Relaxed structures: Fm-3m LaS(100) on Fm-3m TiN(100)

5 cells of LaS(100) on 10 of TiN(100), with [031] along [01-2]; the film is strained by +2.1% and +2.1% in the plane and −0.6% along its normal. The learned potential PET-MAD placed the film on the substrate, for up to three pairs of terminations. DFT then relaxed up to 6 Å on each side of the interface, with the rest of the substrate held and the rest of the film rigid, and the same atoms of each slab alone.

The interface (20 La, 60 N, 20 S and 60 Ti atoms), relaxed in r2SCAN+rVV10:
160
Lattice="2.9929 8.9787 0 -8.9787 2.9929 0 0 0 35.84" pbc="T T F"
N -8.977 2.992 6.803
N -5.984 2.992 6.803
N -2.991 2.992 6.803
N 0.001 2.992 6.803
N -5.984 5.985 6.803
N -2.991 5.985 6.803
N 0.001 5.985 6.803
N -5.984 8.978 6.803
N -2.991 8.978 6.803
N 0.001 8.978 6.803
Ti -1.496 1.494 6.985
Ti -7.482 4.487 6.985
Ti -4.489 4.487 6.985
Ti -1.496 4.487 6.985
Ti 1.497 4.487 6.985
Ti -4.489 7.48 6.985
Ti -1.496 7.48 6.985
Ti 1.497 7.48 6.985
Ti -4.489 10.473 6.985
Ti -1.496 10.473 6.985
N -1.497 1.495 8.966
Ti -5.988 2.991 8.986
Ti -2.995 2.991 8.986
Ti -0.002 2.991 8.986
N -7.482 4.488 8.966
N -4.49 4.488 8.966
N -1.497 4.488 8.966
N 1.496 4.488 8.966
Ti -5.988 5.984 8.986
Ti -2.995 5.984 8.986
Ti -0.002 5.984 8.986
N -4.49 7.48 8.966
N -1.497 7.481 8.966
N 1.496 7.481 8.966
Ti -5.988 8.977 8.986
Ti -2.995 8.977 8.986
Ti -0.002 8.977 8.986
Ti 2.991 8.977 8.986
N -4.49 10.473 8.966
N -1.497 10.473 8.966
Ti -1.499 1.496 11.066
N -5.986 2.992 11.096
N -2.993 2.992 11.096
N 0 2.992 11.096
Ti -7.485 4.489 11.066
Ti -4.492 4.489 11.066
Ti -1.499 4.489 11.066
Ti 1.494 4.489 11.066
N -5.986 5.984 11.096
N -2.993 5.984 11.096
N 0 5.984 11.096
Ti -4.492 7.482 11.066
Ti -1.499 7.482 11.066
Ti 1.494 7.482 11.066
N -5.986 8.977 11.096
N -2.993 8.977 11.096
N 0 8.977 11.096
N 2.992 8.977 11.096
Ti -4.492 10.475 11.066
Ti -1.499 10.475 11.066
N 1.494 4.489 13.116
Ti -0.002 0 13.218
N -1.501 1.493 13.178
Ti -5.969 2.98 13.242
Ti -3.007 2.974 13.242
Ti -0.012 2.995 13.198
N -7.485 4.48 13.158
N -4.488 4.486 13.178
N -1.508 4.489 13.158
Ti -5.991 5.976 13.198
Ti -2.995 5.986 13.218
Ti 0.001 5.995 13.198
N -4.482 7.481 13.158
N -1.502 7.485 13.178
N 1.495 7.491 13.158
Ti -5.978 8.975 13.198
Ti -2.983 8.997 13.242
Ti -0.021 8.991 13.242
N -4.489 10.478 13.178
N -1.498 10.475 13.208
N -0.013 3 15.246
Ti 1.494 4.489 15.169
N -5.996 5.975 15.245
N 0.005 5.996 15.246
N -5.977 8.971 15.246
Ti -1.519 1.503 15.312
Ti -7.499 4.451 15.258
Ti -4.499 4.469 15.312
Ti -1.536 4.503 15.259
N -2.995 5.985 15.293
Ti -4.454 7.467 15.259
Ti -1.491 7.502 15.313
Ti 1.509 7.519 15.259
N 2.991 8.978 15.293
Ti -4.472 10.467 15.312
N -5.985 2.983 15.358
N -3.004 2.989 15.358
N -2.986 8.981 15.359
N -0.005 8.987 15.359
Ti -1.499 10.474 15.414
Ti 0.021 3.07 17.188
Ti -6.066 6.008 17.188
Ti 0.076 5.962 17.189
Ti -6.011 8.9 17.189
Ti -0.002 0.001 17.276
N 1.494 4.489 17.284
Ti -2.996 5.985 17.276
Ti -6.065 3.064 17.405
Ti -2.925 3.069 17.406
Ti -3.066 8.902 17.407
Ti 0.074 8.908 17.408
N -1.455 1.533 17.527
N -7.542 4.536 17.451
N -4.528 4.533 17.527
N -1.452 4.547 17.452
N -4.538 7.424 17.453
N -1.462 7.438 17.528
N 1.552 7.435 17.454
N -4.535 10.439 17.527
N -4.492 1.497 17.632
La -0.276 1.898 20.058
La -4.893 5.722 20.056
La -1.104 6.26 20.057
La -5.724 10.081 20.056
La -4.495 1.501 20.157
S -6.716 3.333 20.252
S -2.662 3.722 20.252
S 1.489 4.494 20.315
S -3.334 8.259 20.252
S 0.718 8.647 20.251
S -4.496 1.502 23.113
S -0.309 2.112 23.055
La -6.906 3.298 23.142
La -2.7 3.912 23.142
La 1.49 4.495 23.113
S -5.106 5.688 23.055
S -0.893 6.294 23.055
La -3.3 8.071 23.143
La 0.907 8.684 23.143
S -5.69 9.87 23.055
La -4.495 1.502 26.038
La -0.305 2.1 26.038
S -6.892 3.298 26.027
S -2.702 3.897 26.027
S 1.488 4.495 26.027
La -5.094 5.692 26.038
La -0.904 6.29 26.038
S -3.301 8.087 26.027
S 0.889 8.686 26.027
La -5.693 9.882 26.038
La -6.893 3.298 28.808
La -2.703 3.896 28.808
La 1.487 4.495 28.808
La -3.301 8.086 28.808
La 0.889 8.685 28.808
S -4.497 1.502 29.048
S -0.307 2.101 29.048
S -5.095 5.692 29.048
S -0.905 6.291 29.048
S -5.694 9.882 29.048

The strained slab of Fm-3m LaS(100) alone (20 La and 20 S atoms), relaxed in r2SCAN+rVV10:
40
Lattice="2.9929 8.9787 0 -8.9787 2.9929 0 0 0 22.4" pbc="T T F"
S -6.892 3.305 6.708
S -2.702 3.903 6.708
S 1.488 4.502 6.708
S -3.3 8.093 6.708
S 0.89 8.692 6.708
La -4.498 1.509 6.946
La -0.307 2.107 6.946
La -5.096 5.699 6.946
La -0.906 6.297 6.946
La -5.695 9.889 6.946
La -6.891 3.304 9.722
La -2.701 3.903 9.722
La 1.489 4.501 9.722
La -3.299 8.093 9.722
La 0.891 8.691 9.722
S -4.496 1.508 9.751
S -0.306 2.107 9.751
S -5.095 5.698 9.751
S -0.905 6.297 9.751
S -5.694 9.888 9.751
S -6.892 3.304 12.646
S -2.702 3.902 12.646
S 1.488 4.501 12.646
S -3.3 8.092 12.646
S 0.89 8.691 12.646
La -4.495 1.507 12.657
La -0.305 2.105 12.657
La -5.093 5.697 12.657
La -0.903 6.295 12.657
La -5.692 9.887 12.657
La -6.892 3.303 15.426
La -2.702 3.901 15.426
La 1.488 4.5 15.426
La -3.301 8.092 15.426
La 0.889 8.69 15.426
S -4.496 1.507 15.666
S -0.306 2.106 15.666
S -5.095 5.697 15.666
S -0.905 6.296 15.666
S -5.694 9.888 15.666
